Relaxed structures from a DFT study of one Pt atom on free-standing pristine monolayer 1T-PtS2

They can include metastable forms and reference structures, such as a clean host or a free molecule. Learned potentials proposed many of the starting structures, and made any amorphous part.

A slab (Pt17S32), relaxed in r2SCAN+rVV10:
49
Lattice="14.0943 0 0 -7.0471 12.206 0 0 0 16" pbc="T T F"
S 0.924 2.537 6.014
S 4.393 2.521 6.048
S 7.935 2.521 6.048
S 11.404 2.537 6.014
S -0.883 5.586 6.019
S 2.646 5.587 6.025
S 6.164 5.567 6.018
S 9.681 5.587 6.025
S -2.647 8.643 6.041
S 0.881 8.643 6.041
S 4.4 8.624 6.027
S 7.928 8.623 6.026
S 6.164 11.653 6.007
S -4.414 11.698 6.072
S -0.883 11.683 6.052
S 2.648 11.698 6.073
Pt 13.211 1.516 7.192
Pt 2.642 1.52 7.333
Pt 6.164 1.523 7.279
Pt 9.686 1.52 7.333
Pt 0.882 4.568 7.266
Pt 4.402 4.561 7.275
Pt 7.926 4.561 7.275
Pt 11.445 4.568 7.266
Pt -0.883 7.618 7.279
Pt 2.641 7.614 7.281
Pt 6.164 7.601 7.267
Pt 9.687 7.614 7.281
Pt 4.411 10.646 7.285
Pt 7.917 10.646 7.285
Pt -2.646 10.67 7.303
Pt 0.88 10.67 7.303
S -0.883 3.531 8.482
S 2.635 3.568 8.545
S 6.164 3.551 8.529
S 9.693 3.568 8.544
S -2.642 6.598 8.525
S 0.876 6.598 8.525
S 4.404 6.592 8.521
S 7.924 6.592 8.521
S -4.411 9.642 8.544
S -0.883 9.645 8.541
S 2.644 9.642 8.544
S 6.164 9.627 8.532
S 0.815 0.449 8.557
S 11.513 0.449 8.557
S 4.413 0.497 8.562
S 7.914 0.497 8.562
Pt 13.211 0.469 9.993

A slab (Pt17S32), relaxed in r2SCAN+rVV10:
49
Lattice="14.0943 0 0 -7.0471 12.206 0 0 0 16" pbc="T T F"
S 0.886 2.549 6.005
S 4.393 2.536 6.02
S 7.901 2.535 6.021
S 11.401 2.569 6.013
S 2.628 5.592 6.02
S 6.157 5.592 6.012
S 9.68 5.581 6.042
S -2.663 8.637 6.047
S 0.852 8.63 6.036
S 4.381 8.63 6.021
S 7.909 8.648 6.042
S 6.162 11.645 6.013
S -0.912 11.685 6.036
S 2.618 11.686 6.018
S -0.911 5.572 6.068
S -4.441 11.686 6.068
Pt 13.19 1.515 7.193
Pt 2.637 1.533 7.28
Pt 6.147 1.517 7.275
Pt 9.663 1.517 7.265
Pt 0.882 4.572 7.281
Pt 4.396 4.575 7.261
Pt 7.909 4.569 7.27
Pt 11.423 4.566 7.33
Pt -0.904 7.617 7.298
Pt 2.623 7.62 7.275
Pt 6.147 7.621 7.27
Pt 9.659 7.614 7.274
Pt -2.667 10.67 7.298
Pt 0.857 10.669 7.276
Pt 4.382 10.666 7.265
Pt 7.902 10.665 7.33
S 4.389 0.506 8.538
S 7.908 0.497 8.522
S 11.445 0.507 8.482
S 9.652 3.536 8.541
S 2.64 3.561 8.526
S 6.149 3.556 8.516
S 0.869 6.603 8.538
S 4.39 6.603 8.516
S 7.902 6.6 8.524
S 6.124 9.646 8.541
S -0.898 9.656 8.536
S 2.62 9.655 8.522
S 0.869 0.578 8.556
S -0.829 3.519 8.556
S -2.671 6.612 8.558
S -4.421 9.643 8.558
Pt 0.024 2.05 9.995

A slab (Pt17S32), relaxed in r2SCAN+rVV10:
49
Lattice="14.0943 0 0 -7.0471 12.206 0 0 0 16" pbc="T T F"
S 7.926 2.544 5.779
S 0.879 2.554 5.764
S 4.423 2.556 5.768
S 11.429 2.556 5.768
S -0.882 5.597 5.785
S 2.64 5.597 5.785
S 6.164 5.596 5.778
S 9.688 5.596 5.778
S -2.643 8.647 5.785
S 0.879 8.647 5.787
S 4.4 8.648 5.785
S 7.926 8.623 5.766
S -4.398 11.694 5.763
S -0.882 11.697 5.785
S 2.64 11.697 5.786
S 6.155 11.694 5.764
Pt 2.651 1.533 7.012
Pt 6.166 1.529 7.027
Pt 9.685 1.528 7.027
Pt 13.201 1.533 7.012
Pt 0.879 4.578 7.032
Pt 4.405 4.58 7.027
Pt 7.926 4.579 7.026
Pt 11.447 4.58 7.027
Pt -0.883 7.63 7.034
Pt 2.64 7.63 7.034
Pt 6.164 7.627 7.026
Pt 9.688 7.627 7.026
Pt -2.645 10.682 7.032
Pt 0.879 10.681 7.035
Pt 4.403 10.682 7.032
Pt 7.926 10.669 7.01
S 0.879 0.508 8.187
S 4.396 0.516 8.275
S 7.926 0.51 8.281
S 11.456 0.516 8.276
S -0.885 3.553 8.275
S 2.643 3.553 8.275
S 6.166 3.562 8.275
S 9.686 3.562 8.275
S -2.645 6.613 8.281
S 0.879 6.611 8.283
S 4.403 6.613 8.28
S 7.926 6.611 8.274
S -4.416 9.667 8.275
S -0.885 9.666 8.283
S 2.643 9.666 8.283
S 6.173 9.666 8.274
Pt 0.882 0.499 10.237

A slab (Pt17S32), relaxed in r2SCAN+rVV10:
49
Lattice="14.0943 0 0 -7.0471 12.206 0 0 0 16" pbc="T T F"
S 0.882 2.549 6.023
S 4.411 2.549 6.014
S 7.934 2.539 6.044
S -0.894 5.587 6.038
S 2.636 5.587 6.022
S 6.164 5.606 6.044
S 9.685 5.595 6.05
S -2.658 8.642 6.038
S 0.872 8.643 6.018
S 4.416 8.602 6.012
S -4.401 11.699 6.023
S -0.893 11.699 6.022
S 2.608 11.733 6.012
S 6.188 11.713 6.006
S 11.438 2.53 6.071
S 7.907 8.644 6.071
Pt 4.397 10.678 7.192
Pt -0.863 1.529 7.283
Pt 2.65 1.533 7.263
Pt 6.164 1.526 7.271
Pt 9.678 1.523 7.331
Pt 0.878 4.577 7.277
Pt 4.402 4.579 7.271
Pt 7.913 4.571 7.276
Pt 11.444 4.575 7.3
Pt -0.888 7.627 7.277
Pt 2.636 7.623 7.265
Pt 6.156 7.623 7.331
Pt 9.682 7.628 7.3
Pt -6.156 10.697 7.283
Pt -2.646 10.681 7.277
Pt 0.87 10.681 7.265
S 0.895 0.519 8.529
S 4.404 0.513 8.518
S 7.906 0.493 8.542
S -0.877 3.561 8.541
S 2.644 3.561 8.518
S 6.157 3.557 8.526
S -2.643 6.614 8.539
S 0.875 6.613 8.522
S 4.378 6.604 8.542
S -4.404 9.67 8.541
S -0.884 9.661 8.522
S 2.651 9.671 8.481
S 11.518 0.475 8.556
S 9.678 3.569 8.56
S 7.927 6.6 8.56
S 6.168 9.741 8.556
Pt 5.309 11.205 9.994

A slab (Pt17S32), relaxed in r2SCAN+rVV10:
49
Lattice="14.0943 0 0 -7.0471 12.206 0 0 0 16" pbc="T T F"
S 2.649 5.533 6.182
S 6.159 5.55 6.207
S 4.387 8.576 6.162
S 0.869 2.489 6.281
S 4.417 2.49 6.264
S 7.958 2.482 6.309
S -0.902 5.589 6.267
S 9.689 5.596 6.283
S -2.657 8.648 6.292
S 0.869 8.656 6.256
S 7.915 8.664 6.298
S -4.431 11.674 6.329
S -0.867 11.678 6.317
S 11.437 2.544 6.396
S 2.713 11.722 6.441
S 6.121 11.729 6.422
Pt 2.633 7.576 7.444
Pt 2.641 1.507 7.542
Pt 4.402 4.539 7.472
Pt 0.885 4.571 7.482
Pt 7.914 4.569 7.501
Pt -0.884 7.628 7.516
Pt 6.149 7.573 7.485
Pt 9.676 7.631 7.538
Pt 4.419 10.505 7.529
Pt 6.173 1.5 7.552
Pt -2.651 4.606 7.568
Pt -2.644 10.669 7.554
Pt 0.897 10.664 7.568
Pt 7.921 10.685 7.596
Pt 9.688 1.548 7.675
Pt -0.887 1.589 7.657
S 2.646 3.562 8.741
S 0.894 6.593 8.724
S 4.383 6.566 8.704
S 0.888 0.52 8.849
S 4.405 0.5 8.801
S 6.157 3.555 8.758
S -0.837 3.663 8.813
S 9.64 3.654 8.833
S -2.645 6.641 8.787
S 7.897 6.592 8.75
S -4.402 9.649 8.808
S -0.877 9.643 8.784
S 2.638 9.551 8.765
S 6.172 9.615 8.831
S 7.912 0.483 8.854
S 11.465 1.197 9.285
Pt 5.012 11.417 9.838

A slab (Pt17S32), relaxed in r2SCAN+rVV10:
49
Lattice="14.0943 0 0 -7.0471 12.206 0 0 0 16" pbc="T T F"
Pt 12.606 0.792 6.162
S 6.149 11.011 6.714
S -4.393 11.726 7.144
S 2.632 11.688 7.149
S 4.397 2.565 7.214
S 7.922 2.56 7.19
S 11.444 2.593 7.169
S 0.88 2.657 7.234
S 6.165 5.567 7.211
S 9.717 5.617 7.249
S 4.356 8.545 7.186
S 7.973 8.554 7.165
S -2.638 8.653 7.24
S -0.885 11.707 7.197
S -0.864 5.642 7.295
S 2.626 5.615 7.275
S 0.874 8.646 7.258
Pt 4.407 10.619 8.342
Pt 7.926 10.661 8.323
Pt 2.623 1.544 8.431
Pt 6.163 1.539 8.444
Pt 9.693 1.524 8.402
Pt 6.171 7.602 8.431
Pt -2.654 10.708 8.446
Pt -0.899 1.704 8.472
Pt -2.63 4.635 8.515
Pt 4.404 4.58 8.482
Pt 7.938 4.577 8.461
Pt -4.395 7.639 8.498
Pt 2.634 7.638 8.517
Pt -0.883 7.669 8.527
Pt 0.879 10.701 8.457
Pt 0.887 4.633 8.556
S 0.807 0.485 9.559
S 11.492 0.479 9.578
S 6.177 9.664 9.603
S 4.386 0.53 9.681
S 7.951 0.534 9.669
S 9.698 3.544 9.701
S 2.651 3.552 9.743
S 6.177 3.56 9.706
S 4.421 6.619 9.732
S 7.925 6.612 9.716
S -4.438 9.726 9.689
S -0.897 9.719 9.734
S 2.651 9.719 9.718
S -0.867 3.633 9.838
S -2.64 6.659 9.792
S 0.871 6.676 9.817

A slab (Pt17S32), relaxed in r2SCAN+rVV10:
49
Lattice="14.0943 0 0 -7.0471 12.206 0 0 0 16" pbc="T T F"
Pt -0.277 0.792 6.162
S 6.18 11.011 6.715
S 2.627 11.725 7.144
S 0.885 2.593 7.169
S 4.407 2.56 7.191
S 7.932 2.565 7.214
S 11.448 2.657 7.235
S 2.611 5.617 7.25
S 6.164 5.567 7.212
S 7.972 8.545 7.188
S 4.355 8.554 7.166
S 0.872 8.653 7.241
S -4.397 11.688 7.151
S -0.881 11.707 7.199
S -0.902 5.642 7.296
S 9.703 5.615 7.276
S -2.64 8.646 7.26
Pt 7.922 10.619 8.343
Pt 4.403 10.661 8.324
Pt 2.635 1.524 8.403
Pt 6.165 1.539 8.445
Pt 9.706 1.544 8.431
Pt 6.158 7.602 8.432
Pt 0.888 10.708 8.447
Pt -0.866 1.704 8.472
Pt 0.864 4.635 8.515
Pt 4.39 4.577 8.462
Pt 7.925 4.58 8.483
Pt -4.4 7.638 8.518
Pt 2.629 7.639 8.499
Pt -0.883 7.669 8.528
Pt -2.644 10.701 8.458
Pt -2.653 4.633 8.556
S 0.836 0.479 9.578
S 11.522 0.486 9.559
S 6.151 9.664 9.604
S 4.377 0.535 9.67
S 7.942 0.53 9.682
S 2.63 3.545 9.702
S 6.152 3.56 9.707
S 9.677 3.552 9.744
S 4.404 6.612 9.717
S 7.907 6.619 9.733
S -4.417 9.719 9.719
S -0.868 9.719 9.736
S 2.672 9.727 9.69
S -0.898 3.633 9.838
S -2.636 6.676 9.818
S 0.874 6.659 9.793

A slab (Pt17S32), relaxed in r2SCAN+rVV10:
49
Lattice="14.0943 0 0 -7.0471 12.206 0 0 0 16" pbc="T T F"
S 4.374 2.528 6.499
S 7.907 2.568 6.486
S -0.891 5.623 6.537
S 2.624 5.615 6.513
S 6.186 5.652 6.534
S 0.861 8.669 6.517
S -0.932 11.725 6.502
S 2.677 11.728 6.535
S 11.466 2.542 6.556
S 0.85 2.557 6.625
S 9.663 5.664 6.566
S -2.677 8.658 6.637
S 4.405 8.679 6.601
S -4.324 11.769 6.635
S 7.931 8.764 6.905
S 6.221 11.706 6.851
Pt 4.399 4.59 7.733
Pt 0.867 10.717 7.738
Pt 6.149 1.547 7.754
Pt 9.667 1.561 7.778
Pt -2.651 4.607 7.786
Pt 0.874 4.621 7.804
Pt 7.917 4.59 7.785
Pt -0.874 7.649 7.808
Pt 2.614 7.644 7.781
Pt -0.903 1.637 7.946
Pt 2.652 1.576 7.864
Pt 6.098 7.597 7.879
Pt -2.611 10.707 7.869
Pt 4.321 10.695 7.872
Pt -4.354 7.609 7.963
S 7.907 0.535 8.999
S 6.146 3.575 8.999
S 9.671 3.58 9.03
S 0.882 6.643 9.04
S 4.324 6.562 9.043
S 2.547 9.668 9.048
S 4.435 0.556 9.061
S -0.913 3.697 9.089
S 2.664 3.664 9.053
S -2.57 6.563 9.094
S -0.801 9.677 9.059
S 11.353 0.561 9.154
S 7.887 6.549 9.165
Pt 6.84 11.494 9.185
Pt 8.062 9.406 9.265
S 0.992 1.097 9.442
S 5.666 9.381 9.514
S -3.854 9.508 9.46

A slab (Pt17S32), relaxed in r2SCAN+rVV10:
49
Lattice="14.0943 0 0 -7.0471 12.206 0 0 0 16" pbc="T T F"
S -4.037 11.683 6.514
S 5.795 11.684 6.514
S 7.926 8.72 6.649
Pt -6.168 10.978 6.635
S 0.879 2.444 6.728
S 4.402 2.562 6.739
S 7.926 2.63 6.745
S 11.451 2.562 6.739
S -0.821 11.74 6.708
S 2.579 11.74 6.707
S -0.871 5.571 6.758
S 2.629 5.571 6.758
S 6.159 5.689 6.785
S 9.693 5.689 6.785
S 0.879 8.631 6.775
S -2.599 8.655 6.777
S 4.356 8.655 6.776
Pt 2.65 1.412 7.959
Pt 13.202 1.412 7.959
Pt 6.182 1.567 7.975
Pt 9.67 1.567 7.975
Pt 0.879 4.508 7.984
Pt -2.645 4.584 8.001
Pt 4.402 4.584 8
Pt 7.926 4.66 8.018
Pt -0.865 7.601 8.026
Pt 2.623 7.601 8.026
Pt -4.397 7.756 8.044
Pt 6.155 7.756 8.043
Pt -2.517 10.687 8
Pt 0.879 10.687 8
Pt 4.275 10.687 8
S 4.449 0.513 9.224
S 7.926 0.537 9.226
S 11.403 0.513 9.224
S -0.888 3.479 9.217
S 2.646 3.479 9.216
S 6.175 3.597 9.243
S 9.677 3.597 9.243
S 0.879 6.539 9.256
S -2.645 6.606 9.262
S 4.403 6.606 9.262
S 7.926 6.724 9.274
S -0.822 9.634 9.293
S 2.58 9.634 9.292
S 0.879 0.448 9.353
Pt 7.926 10.396 9.36
S -4.037 9.692 9.486
S 5.795 9.692 9.486

A slab (Pt17S32), relaxed in r2SCAN+rVV10:
49
Lattice="14.0943 0 0 -7.0471 12.206 0 0 0 16" pbc="T T F"
S 0.879 2.657 5.939
S 4.476 2.654 6.015
S 11.376 2.654 6.016
S 0.879 8.697 6.036
S -0.961 11.756 6.034
S 2.719 11.756 6.033
S 7.926 2.625 6.079
S -0.907 5.669 6.06
S 2.664 5.669 6.06
S 6.21 5.68 6.2
S 9.642 5.68 6.2
S -2.716 8.657 6.197
S 4.474 8.657 6.196
S -4.516 11.731 6.166
S 6.274 11.732 6.166
S 7.926 8.781 6.706
Pt -0.903 1.642 7.149
Pt 2.66 1.641 7.148
Pt 0.879 10.747 7.249
Pt 6.152 1.58 7.303
Pt 9.7 1.58 7.303
Pt -2.635 4.618 7.339
Pt 0.879 4.644 7.263
Pt 4.393 4.618 7.338
Pt -0.871 7.681 7.336
Pt 2.629 7.681 7.335
Pt 7.926 4.603 7.43
Pt -2.695 10.731 7.377
Pt 4.453 10.731 7.376
Pt -4.327 7.607 7.603
Pt 6.084 7.607 7.602
Pt -6.168 12.043 7.87
S 7.926 0.545 8.529
S 4.343 0.617 8.519
S 11.509 0.617 8.519
S -0.839 3.574 8.497
S 2.597 3.574 8.496
S -0.843 9.752 8.536
S 2.602 9.752 8.535
S 6.134 3.567 8.611
S 9.718 3.567 8.612
S 0.879 6.655 8.557
S -2.51 6.569 8.669
S 4.268 6.569 8.668
S 7.926 6.543 8.84
S -3.915 9.489 9.002
S 5.672 9.489 9.002
Pt 7.926 9.779 8.976
S -6.166 11.846 10.061

A slab (Pt17S32), relaxed in r2SCAN+rVV10:
49
Lattice="14.0943 0 0 -7.0471 12.206 0 0 0 16" pbc="T T F"
Pt -5.834 11.573 6.162
S -3.818 12.055 6.713
S 0.883 2.557 7.149
S -2.661 8.621 7.143
S 11.434 2.54 7.19
S 4.468 2.635 7.186
S 7.951 2.558 7.211
S -0.892 5.593 7.197
S 9.667 5.59 7.213
S 0.878 8.638 7.24
S 7.829 8.59 7.234
S -0.779 11.704 7.165
S 2.637 11.662 7.249
S 6.119 11.679 7.168
S 2.639 5.6 7.258
S 6.14 5.599 7.275
S 4.372 8.607 7.295
Pt 2.697 1.554 8.342
Pt -2.627 10.692 8.323
Pt -0.878 1.524 8.403
Pt 6.191 1.535 8.431
Pt 11.438 4.573 8.444
Pt -0.911 7.624 8.446
Pt 9.664 7.637 8.43
Pt 9.695 1.517 8.461
Pt 0.861 4.568 8.457
Pt 4.393 4.58 8.516
Pt 7.925 4.576 8.482
Pt 2.607 7.61 8.527
Pt 4.361 10.64 8.514
Pt 7.765 10.607 8.472
Pt 0.877 10.666 8.498
Pt 6.121 7.596 8.555
S 0.927 0.488 9.578
S 4.409 0.499 9.603
S -4.421 9.738 9.558
S 7.926 0.511 9.716
S 11.469 0.509 9.7
S -0.892 3.527 9.669
S 2.598 3.524 9.717
S 6.168 3.541 9.731
S 9.695 3.551 9.706
S -2.671 6.617 9.681
S 0.825 6.598 9.734
S 7.939 6.608 9.742
S -0.953 9.66 9.689
S 4.344 6.588 9.817
S 2.603 9.637 9.792
S 6.11 9.614 9.838

A slab (Pt17S32), relaxed in r2SCAN+rVV10:
49
Lattice="14.0943 0 0 -7.0471 12.206 0 0 0 16" pbc="T T F"
S 11.374 2.596 6.184
S 2.589 11.753 6.21
S 6.093 11.776 6.164
S 0.875 2.577 6.258
S 4.361 2.568 6.32
S 7.855 2.587 6.268
S -0.895 5.643 6.269
S 2.632 5.634 6.295
S 6.14 5.657 6.332
S 9.629 5.66 6.284
S 0.863 8.673 6.285
S 4.406 8.676 6.3
S -0.969 11.73 6.312
S -2.654 8.686 6.399
S 7.958 8.697 6.424
S -4.439 11.651 6.443
Pt 13.152 1.589 7.445
Pt 9.637 1.575 7.474
Pt 0.862 4.608 7.518
Pt 7.892 4.615 7.545
Pt 11.423 4.604 7.484
Pt 2.632 7.668 7.54
Pt 0.861 10.724 7.503
Pt 4.345 10.751 7.486
Pt 7.748 10.783 7.529
Pt 2.6 1.548 7.57
Pt 6.12 1.56 7.556
Pt 4.375 4.612 7.557
Pt -0.872 7.65 7.57
Pt 6.154 7.661 7.598
Pt -4.366 7.63 7.66
Pt -2.644 10.698 7.679
S 11.403 0.578 8.705
S -0.923 3.586 8.725
S 9.67 3.584 8.743
S 7.909 0.546 8.761
S 0.765 0.596 8.766
S 2.603 3.595 8.786
S 6.139 3.592 8.804
S -2.595 6.548 8.815
S 0.888 6.627 8.789
S 4.37 6.645 8.81
S -0.794 9.687 8.836
S 2.622 9.729 8.752
S 6.101 9.709 8.833
S 4.369 0.563 8.858
S 7.914 6.628 8.852
S -3.833 9.333 9.29
Pt 8.242 9.812 9.836
